Relaxed structures from a DFT study of the etch step (*CH2)2(*O)SiF + H(g) → (*CH2)(*O)SiHF + *CH2• (H• breaking the Si-C back bond, from the Si side; CH2 in place of two of the site's O neighbours) on α-cristobalite SiO2(101) with 4.9 single silanols per nm²

They can include metastable forms and reference structures, such as a clean host or a free molecule. Learned potentials proposed many of the starting structures, and made any amorphous part.

A slab (C2FH20O61Si32, net moment 1 μB), relaxed in r2SCAN+rVV10 with the first 40 atoms held:
116
Lattice="12.8567 0 0 -2.0524 12.6918 0 0 0 22.5" pbc="T T F"
H 7.08 2.814 6
H 3.353 5.987 6
H -0.375 9.16 6
H 8.755 12.333 6
H 1.73 0.184 6.474
H 10.859 3.357 6.474
H 7.132 6.53 6.474
H 3.405 9.703 6.474
O 5.86 1.102 7.332
O 2.133 4.275 7.332
O 11.262 7.448 7.332
O 7.535 10.621 7.332
Si 6.589 2.542 7.355
Si 2.862 5.715 7.355
Si -0.866 8.888 7.355
Si 8.264 12.061 7.355
Si 2.254 0.295 7.843
O 9.267 0.518 7.774
Si 11.383 3.467 7.843
O 5.539 3.691 7.774
Si 7.656 6.64 7.843
O 1.812 6.864 7.774
Si 3.929 9.813 7.843
O 10.941 10.037 7.774
O 0 2.816 7.898
O 9.129 5.989 7.898
O 5.402 9.162 7.898
O 1.675 12.335 7.898
Si 5.232 0.017 8.345
O 2.383 1.84 8.29
Si 1.505 3.19 8.345
O 11.512 5.013 8.29
Si 10.634 6.363 8.345
O 7.785 8.186 8.29
Si 6.907 9.536 8.345
O 4.058 11.358 8.29
O 7.806 2.577 8.414
O 4.078 5.75 8.414
O 0.351 8.923 8.414
O 9.481 12.096 8.414
Si 10.778 11.239 8.848
Si 9.1 1.713 8.863
O 10.407 2.668 8.865
Si 5.378 4.892 8.852
O 6.68 5.848 8.864
Si 1.649 8.065 8.852
O 2.954 9.019 8.866
O -0.773 12.191 8.864
O 5.242 0.629 9.839
O 1.571 3.915 9.783
O 10.671 7.01 9.82
O 6.917 10.149 9.837
O 5.203 4.302 10.349
O 10.562 10.672 10.344
O 8.886 1.144 10.369
O 1.438 7.501 10.351
O 0.326 2.141 11.164
Si 0.938 3.634 11.228
O 9.185 5.362 11.213
Si 4.54 0.431 11.284
Si 9.997 6.762 11.257
O 5.525 8.452 11.297
Si 6.272 9.887 11.291
O 1.719 11.686 11.287
O 3.454 1.636 11.506
O -0.174 4.751 11.578
O 9.004 7.983 11.602
O 5.242 11.078 11.643
O 11.057 0.806 11.833
Si 9.533 1.348 11.854
Si 5.689 4.484 11.884
Si 1.934 7.664 11.883
Si 11.089 10.85 11.862
O -0.321 10.158 12.035
O 7.172 3.876 12.116
O 3.403 7.033 12.067
O 9.598 2.939 12.19
Si 12.566 1.122 12.259
Si 8.72 4.284 12.336
O 5.779 6.036 12.296
O 2.052 9.223 12.314
O -1.552 12.406 12.254
H 6.262 1.599 12.415
O 2.087 3.739 12.362
O 11.152 6.746 12.389
Si 4.936 7.412 12.4
O 7.446 9.936 12.407
Si 1.199 10.592 12.36
C 5.788 0.63 12.61
Si 3.322 2.745 12.685
Si -0.389 5.872 12.733
O 4.664 3.641 12.818
O 0.887 6.862 12.826
Si 8.778 9.09 12.763
O 10.027 10.12 12.841
Si 5.107 12.136 12.874
C 8.701 0.39 13.199
H 5.293 0.733 13.581
H 7.408 12.398 13.592
O -0.19 1.828 13.73
O 8.935 4.946 13.812
O 1.352 11.313 13.822
O 5.013 8.035 13.889
H 8.465 1.089 14.01
H 0.696 1.815 14.121
O 2.912 1.999 14.083
H 9.845 4.928 14.142
O -0.736 5.132 14.143
H 3.156 1.072 14.182
H 5.867 8.308 14.238
O 8.494 8.367 14.189
F 4.752 11.274 14.177
H -0.406 4.234 14.255
H 8.757 7.446 14.289
H 1.749 10.792 14.525
H 7.467 10.741 15.302

A slab (C2FH20O61Si32, net moment 1 μB), relaxed in r2SCAN+rVV10 with the first 40 atoms held:
116
Lattice="12.8567 0 0 -2.0524 12.6918 0 0 0 22.5" pbc="T T F"
H 7.08 2.814 6
H 3.353 5.987 6
H -0.375 9.16 6
H 8.755 12.333 6
H 1.73 0.184 6.474
H 10.859 3.357 6.474
H 7.132 6.53 6.474
H 3.405 9.703 6.474
O 5.86 1.102 7.332
O 2.133 4.275 7.332
O 11.262 7.448 7.332
O 7.535 10.621 7.332
Si 6.589 2.542 7.355
Si 2.862 5.715 7.355
Si -0.866 8.888 7.355
Si 8.264 12.061 7.355
Si 2.254 0.294 7.843
O 9.266 0.518 7.774
Si 11.383 3.467 7.843
O 5.539 3.691 7.774
Si 7.656 6.64 7.843
O 1.812 6.864 7.774
Si 3.929 9.813 7.843
O 10.942 10.037 7.774
O 0 2.816 7.898
O 9.129 5.989 7.898
O 5.402 9.162 7.898
O 1.675 12.335 7.898
Si 5.232 0.017 8.345
O 2.383 1.84 8.29
Si 1.505 3.19 8.345
O 11.512 5.013 8.29
Si 10.634 6.363 8.345
O 7.785 8.186 8.29
Si 6.907 9.536 8.345
O 4.058 11.358 8.29
O 7.806 2.577 8.414
O 4.078 5.75 8.414
O 0.351 8.923 8.414
O 9.48 12.096 8.414
Si 10.774 11.242 8.847
Si 9.099 1.711 8.865
O 10.409 2.659 8.854
Si 5.376 4.89 8.854
O 6.678 5.845 8.861
Si 1.651 8.063 8.857
O 2.955 9.018 8.866
O -0.772 12.186 8.865
O 1.605 3.932 9.772
O 10.696 7.03 9.811
O 6.88 10.155 9.839
O 5.257 0.601 9.85
O 5.203 4.284 10.346
O 10.505 10.712 10.347
O 8.908 1.161 10.388
O 1.463 7.496 10.361
O 0.347 2.179 11.147
Si 0.991 3.654 11.224
O 9.002 5.636 11.239
O 5.667 8.286 11.249
O 1.707 11.613 11.238
Si 4.549 0.343 11.282
Si 10.008 6.896 11.254
Si 6.259 9.794 11.28
O 3.47 1.546 11.52
O -0.114 4.77 11.58
O 9.155 8.215 11.578
O 5.079 10.825 11.686
Si 9.624 1.601 11.792
O 9.793 3.223 11.762
Si 11.055 10.92 11.85
O 11.07 0.879 11.87
Si 5.726 4.393 11.876
Si 1.943 7.675 11.901
O 7.238 3.83 12.041
O -0.398 10.145 11.974
O 3.433 7.096 12.102
H 6.555 1.164 12.235
Si 8.755 4.378 12.224
O -1.51 12.469 12.209
Si 12.597 1.175 12.257
O 2.166 3.715 12.339
O 1.977 9.228 12.338
Si 1.108 10.583 12.34
O 5.75 5.921 12.37
O 11.16 6.744 12.382
Si 4.998 7.347 12.402
O 7.41 9.979 12.401
C 5.831 0.435 12.612
Si 3.357 2.671 12.68
Si -0.375 5.878 12.731
O 4.746 3.493 12.807
O 0.907 6.854 12.841
Si 8.787 9.235 12.774
O 9.985 10.315 12.902
Si 4.689 11.596 13.061
C 8.835 1.219 13.389
H 5.421 0.866 13.532
O -0.131 1.877 13.727
H 7.985 1.751 13.8
O 8.998 4.796 13.774
O 1.101 11.342 13.792
O 5.177 8.045 13.851
F 3.693 10.697 13.945
H 5.852 11.731 13.943
H 9.41 0.658 14.117
H 3.041 0.968 14.098
H 0.759 1.857 14.109
O 2.927 1.928 14.075
H 9.92 4.834 14.063
O -0.747 5.129 14.131
H 6.071 8.107 14.205
O 8.47 8.469 14.171
H -0.401 4.237 14.251
H 1.838 11.081 14.355
H 9.075 7.793 14.486

A slab (C2FH20O61Si32, net moment 1 μB), relaxed in r2SCAN+rVV10 with the first 40 atoms held:
116
Lattice="12.8567 0 0 -2.0524 12.6918 0 0 0 22.5" pbc="T T F"
H 7.08 2.814 6
H 3.353 5.987 6
H -0.375 9.16 6
H 8.755 12.333 6
H 1.73 0.184 6.474
H 10.859 3.357 6.474
H 7.132 6.53 6.474
H 3.405 9.703 6.474
O 5.86 1.102 7.332
O 2.133 4.275 7.332
O 11.262 7.448 7.332
O 7.535 10.621 7.332
Si 6.589 2.542 7.355
Si 2.862 5.715 7.355
Si -0.866 8.888 7.355
Si 8.264 12.061 7.355
Si 2.254 0.295 7.843
O 9.267 0.518 7.774
Si 11.383 3.467 7.843
O 5.539 3.691 7.774
Si 7.656 6.64 7.843
O 1.812 6.864 7.774
Si 3.929 9.813 7.843
O 10.941 10.037 7.774
O 0 2.816 7.898
O 9.129 5.989 7.898
O 5.402 9.162 7.898
O 1.675 12.335 7.898
Si 5.232 0.017 8.345
O 2.383 1.84 8.29
Si 1.505 3.19 8.345
O 11.512 5.013 8.29
Si 10.634 6.363 8.345
O 7.785 8.186 8.29
Si 6.907 9.536 8.345
O 4.058 11.358 8.29
O 7.806 2.577 8.414
O 4.078 5.75 8.414
O 0.351 8.923 8.414
O 9.481 12.096 8.414
Si 10.78 11.239 8.85
Si 9.096 1.708 8.874
O 10.405 2.663 8.866
Si 5.38 4.892 8.851
O 6.68 5.851 8.863
Si 1.65 8.067 8.852
O 2.955 9.019 8.865
O -0.773 12.192 8.866
O 5.244 0.7 9.797
O 1.566 3.872 9.805
O 10.708 7 9.821
O 6.848 10.202 9.819
O 5.218 4.308 10.35
O 8.874 1.132 10.386
O 1.453 7.514 10.357
O 10.59 10.667 10.35
O 0.219 2.146 11.195
Si 0.916 3.603 11.248
O 9.265 5.322 11.217
Si 4.579 0.503 11.25
Si 10.069 6.725 11.268
O 5.693 8.398 11.32
Si 6.38 9.861 11.32
O 1.938 11.685 11.302
O 3.375 1.592 11.484
O -0.144 4.768 11.591
O 9.062 7.924 11.624
Si -1.679 10.85 11.849
O 10.997 0.711 11.899
Si 9.496 1.318 11.887
Si 5.706 4.455 11.887
Si 1.996 7.683 11.874
H 6.696 1.529 12.013
O 3.476 7.062 12.01
O -0.192 10.252 11.967
O 5.383 10.962 11.983
O 7.204 3.872 12.101
O 9.629 2.914 12.187
Si 12.508 1.092 12.286
Si 8.756 4.262 12.335
O 2.136 9.234 12.313
O 7.681 9.986 12.274
O -1.554 12.41 12.258
C 5.847 1.009 12.433
O 2.057 3.674 12.395
O 5.802 5.993 12.351
O 11.223 6.753 12.4
Si 5.004 7.394 12.401
Si 1.323 10.626 12.363
Si 3.315 2.696 12.683
Si 8.914 9.071 12.75
O 4.651 3.612 12.786
Si -0.315 5.888 12.751
O 0.97 6.867 12.83
O 10.217 10.022 12.855
C 8.643 0.546 13.358
H 5.712 1.15 13.496
Si 5.696 11.611 13.459
H 8.007 1.313 13.808
O -0.254 1.774 13.768
O 8.959 4.915 13.816
O 1.384 11.313 13.845
O 5.059 8.052 13.881
H 9.488 0.441 14.054
H 3.174 0.988 14.135
O 2.986 1.934 14.089
H 0.616 1.718 14.184
H 9.865 4.898 14.153
O -0.654 5.168 14.172
O 8.513 8.414 14.181
F 4.275 11.729 14.213
H -0.283 4.292 14.32
H 5.924 8.183 14.283
H 2.239 11.24 14.285
H 8.809 7.515 14.354
H 6.409 10.684 14.35

A slab (C2FH20O61Si32, net moment 1 μB), relaxed in r2SCAN+rVV10 with the first 40 atoms held:
116
Lattice="12.8567 0 0 -2.0524 12.6918 0 0 0 22.5" pbc="T T F"
H 7.08 2.814 6
H 3.353 5.987 6
H -0.375 9.16 6
H 8.755 12.333 6
H 1.73 0.184 6.474
H 10.859 3.357 6.474
H 7.132 6.53 6.474
H 3.405 9.703 6.474
O 5.86 1.102 7.332
O 2.133 4.275 7.332
O 11.262 7.448 7.332
O 7.535 10.621 7.332
Si 6.589 2.542 7.355
Si 2.862 5.715 7.355
Si -0.866 8.888 7.355
Si 8.264 12.061 7.355
Si 2.254 0.295 7.843
O 9.267 0.518 7.774
Si 11.383 3.467 7.843
O 5.539 3.691 7.774
Si 7.656 6.64 7.843
O 1.812 6.864 7.774
Si 3.929 9.813 7.843
O 10.941 10.037 7.774
O 0 2.816 7.898
O 9.129 5.989 7.898
O 5.402 9.162 7.898
O 1.675 12.335 7.898
Si 5.232 0.017 8.345
O 2.383 1.84 8.29
Si 1.505 3.19 8.345
O 11.512 5.013 8.29
Si 10.634 6.363 8.345
O 7.785 8.186 8.29
Si 6.907 9.536 8.345
O 4.058 11.358 8.29
O 7.806 2.577 8.414
O 4.078 5.75 8.414
O 0.351 8.923 8.414
O 9.481 12.096 8.414
Si 5.378 4.891 8.849
Si 1.649 8.067 8.849
Si 10.782 11.24 8.848
Si 9.096 1.707 8.875
O 10.405 2.663 8.866
O 6.679 5.85 8.865
O 2.956 9.017 8.867
O -0.772 12.194 8.864
O 5.257 0.706 9.793
O 1.582 3.877 9.8
O 10.688 6.993 9.828
O 6.853 10.186 9.827
O 5.195 4.305 10.343
O 8.879 1.122 10.383
O 1.439 7.512 10.351
O 10.608 10.673 10.351
Si 4.611 0.477 11.249
O 0.228 2.14 11.161
Si 0.933 3.591 11.239
O 9.28 5.327 11.272
Si 10.087 6.728 11.298
Si 6.42 9.844 11.339
O 2.009 11.643 11.279
O 5.732 8.378 11.352
O 3.384 1.537 11.498
O -0.125 4.751 11.592
O 9.093 7.927 11.687
Si -1.636 10.867 11.838
O 11.015 0.701 11.88
Si 9.512 1.309 11.881
Si 5.704 4.417 11.874
Si 2.006 7.658 11.858
O -0.148 10.265 11.943
H 6.728 1.498 12.019
O 7.203 3.832 12.04
O 3.488 7.021 11.95
O 5.417 10.935 12.009
O 9.64 2.904 12.176
O -1.515 12.428 12.245
Si 12.524 1.094 12.262
Si 8.742 4.236 12.343
O 2.163 9.201 12.32
O 7.725 9.974 12.28
Si 1.37 10.608 12.348
C 5.874 0.983 12.435
O 2.074 3.638 12.386
O 5.788 5.948 12.375
O 11.27 6.746 12.399
Si 5.008 7.357 12.375
Si 3.322 2.653 12.684
O 4.662 3.565 12.781
Si -0.285 5.864 12.761
O 1.009 6.838 12.836
Si 8.98 9.1 12.796
O 10.278 10.054 12.861
C 8.674 0.535 13.36
H 5.736 1.12 13.498
Si 5.744 11.591 13.479
O -0.246 1.799 13.736
H 8.036 1.3 13.811
O 5.136 8.07 13.834
O 1.439 11.309 13.824
O 8.825 4.824 13.853
H 9.525 0.441 14.05
H 3.16 0.953 14.134
O 2.995 1.903 14.097
H 0.618 1.736 14.165
H -0.383 4.192 14.232
H 9.698 5.035 14.204
O -0.58 5.134 14.182
H 2.314 11.289 14.231
F 4.32 11.708 14.235
O 8.77 8.53 14.293
H 8.009 7.964 14.448
H 6.465 10.677 14.374
H 4.7 7.664 14.586
